Relaxed surfaces of GeSi64 (P-43m)

Miller indices refer to the conventional cell with roughly a = 11.0 Å. A slab's termination, or an adsorbate's site, needn't be the most stable one. Unless it was free, the lattice is the bulk crystal's, which may come from another functional.

A (211) slab (3 Ge and 192 Si atoms), relaxed in r2SCAN with the first 81 atoms held:
195
Lattice="15.4434 0 0 0 18.9142 0 0 0 27.2744" pbc="T T F"
Si 2.044 11.775 11.408
Si 13.399 11.775 11.408
Si 1.928 2.365 11.475
Si 5.769 2.371 11.483
Si 9.674 2.371 11.483
Si 13.515 2.365 11.475
Si 1.927 4.726 11.476
Si 5.788 4.731 11.472
Si 9.655 4.731 11.472
Si 13.516 4.726 11.476
Si 5.814 11.824 11.478
Si 9.629 11.824 11.478
Si 1.966 14.214 11.454
Si 5.794 14.183 11.476
Si 9.649 14.183 11.476
Si 13.478 14.214 11.454
Si 0 5.514 12.588
Si 3.853 5.52 12.567
Si 7.722 5.528 12.566
Si 11.59 5.52 12.567
Si 0 7.873 12.588
Si 3.861 7.879 12.585
Si 7.722 7.883 12.581
Si 11.583 7.879 12.585
Ge 0 12.609 12.588
Si 3.88 14.98 12.603
Si 7.722 14.952 12.597
Si 11.563 14.98 12.603
Si 0 15.113 12.588
Si 3.861 17.34 12.592
Si 11.583 17.34 12.592
Si 0 17.458 12.588
Si 7.722 17.298 12.702
Si 1.927 1.579 13.701
Si 5.788 1.574 13.705
Si 9.655 1.574 13.705
Si 13.516 1.579 13.701
Si 1.928 8.644 13.701
Si 13.516 8.644 13.701
Si 5.794 8.676 13.679
Si 9.649 8.676 13.679
Si 1.966 11.005 13.723
Si 5.794 11.036 13.701
Si 9.649 11.036 13.701
Si 13.478 11.005 13.723
Si 1.945 18.142 13.712
Si 5.776 18.129 13.721
Si 9.667 18.129 13.721
Si 13.498 18.142 13.712
Si 3.853 2.343 14.813
Si 7.722 2.34 14.821
Si 11.59 2.343 14.813
Si 0 2.365 14.815
Si 0 4.726 14.814
Si 3.763 4.689 14.761
Si 7.722 4.7 14.777
Si 11.68 4.689 14.761
Si 3.88 11.833 14.829
Si 7.722 11.837 14.8
Si 11.563 11.833 14.829
Si 3.867 14.188 14.821
Si 7.722 14.188 14.821
Si 11.576 14.188 14.821
Si 0 11.775 14.949
Si 0 14.214 14.858
Si 1.908 5.52 15.936
Si 5.677 5.47 15.866
Si 9.766 5.47 15.866
Si 13.536 5.52 15.936
Si 1.928 7.879 15.934
Si 5.756 7.91 15.912
Si 9.687 7.91 15.912
Si 13.516 7.879 15.934
Si 1.952 14.98 15.942
Si 5.794 14.975 15.933
Si 9.65 14.975 15.933
Si 13.491 14.98 15.942
Si 1.933 17.34 15.93
Si 5.795 17.335 15.934
Si 9.649 17.335 15.934
Si 13.51 17.34 15.93
Si 5.841 1.717 6.757
Si 1.882 1.654 6.938
Si 1.919 11.117 6.919
Si 13.516 11.091 6.887
Si 5.105 8.698 7.068
Si 10.351 8.675 7.106
Si 9.029 18.087 7.099
Si 14.182 18.141 7.099
Ge 6.689 18.593 7.532
Si 9.63 1.306 7.609
Si 13.65 1.371 7.623
Si 2.824 9.148 7.571
Si 12.631 9.124 7.596
Si 5.718 10.82 7.61
Si 9.717 10.798 7.605
Si 1.006 18.594 7.593
Si 15.421 14.199 7.81
Si 7.732 14.261 7.787
Si 11.631 4.779 7.851
Si 15.39 4.98 7.896
Si 3.785 12 8.008
Si 11.659 11.964 8.007
Si 3.896 2.191 8.07
Si 7.662 2.406 8.119
Si 0.073 2.662 8.058
Si 15.425 11.838 8.092
Si 11.618 2.421 8.163
Si 7.724 11.903 8.174
Si 3.862 14.232 8.545
Si 3.834 4.471 8.555
Si 7.775 4.664 8.559
Si 11.577 14.185 8.607
Si 13.473 5.416 9.208
Si 1.836 5.47 9.206
Si 9.828 5.484 9.211
Si 5.764 5.562 9.234
Si 9.689 7.841 9.229
Si 5.742 7.915 9.218
Si 1.753 14.945 9.177
Si 5.96 14.948 9.225
Si 9.496 14.967 9.229
Si 13.669 14.977 9.194
Si 1.954 7.82 9.255
Si 13.492 7.77 9.267
Si 1.903 17.291 9.282
Si 5.835 17.297 9.34
Si 9.6 17.329 9.283
Si 13.561 17.338 9.251
Si 3.984 11.04 10.244
Si 15.425 1.655 10.291
Si 7.729 8.643 10.308
Si 15.437 8.629 10.327
Si 11.462 11.03 10.253
Si 15.437 10.995 10.281
Si 3.854 18.104 10.344
Si 11.586 18.099 10.327
Si 11.589 1.55 10.383
Si 3.855 1.563 10.362
Si 7.732 1.584 10.404
Si 3.861 8.673 10.391
Si 11.57 8.66 10.379
Si 7.723 11.011 10.374
Si 15.428 18.198 10.378
Si 7.741 18.123 10.501
Si 0 1.569 17.026
Si 11.593 1.567 17.018
Si 7.709 8.694 17.037
Si 11.602 8.74 17.034
Si 3.829 8.757 17.029
Si 7.711 18.136 17.05
Si 11.554 18.15 16.972
Si 0.026 18.157 16.957
Si 3.837 18.194 17.034
Si 3.965 1.628 17.076
Si 7.63 1.584 17.057
Si 0.016 8.735 17.051
Si 3.95 11.113 17.106
Si 7.616 11.093 17.071
Si 11.677 11.112 17.098
Si 15.319 11.09 17.267
Ge 7.532 6.098 17.45
Si 1.955 2.592 17.738
Si 9.639 12.092 17.696
Si 9.622 2.494 17.827
Si 1.92 12.054 17.811
Si 13.585 4.433 18.244
Si 1.941 4.864 18.229
Si 5.714 13.935 18.161
Si 13.467 14.165 18.207
Si 1.915 14.363 18.236
Si 13.511 2.028 18.281
Si 5.74 4.462 18.336
Si 9.586 4.752 18.317
Si 9.735 14.367 18.254
Si 5.811 2.151 18.439
Si 5.8 11.627 18.483
Si 13.454 11.808 18.487
Si 11.697 5.673 18.732
Si 4.779 7.423 18.688
Si 14.554 7.39 18.706
Si 7.573 15.192 18.682
Si 4.764 16.904 18.71
Si 12.269 17.355 19.026
Si 14.759 17.366 19.017
Si 12.277 7.817 19.113
Si 15.343 15.128 19.232
Si 7.041 17.334 19.182
Si 7.064 7.806 19.265
Si 15.39 5.404 19.403
Si 3.906 5.467 19.427
Si 3.932 14.907 19.358
Si 11.678 15.106 19.441
Si 7.608 5.346 19.776
Si 13.511 0.197 20.006
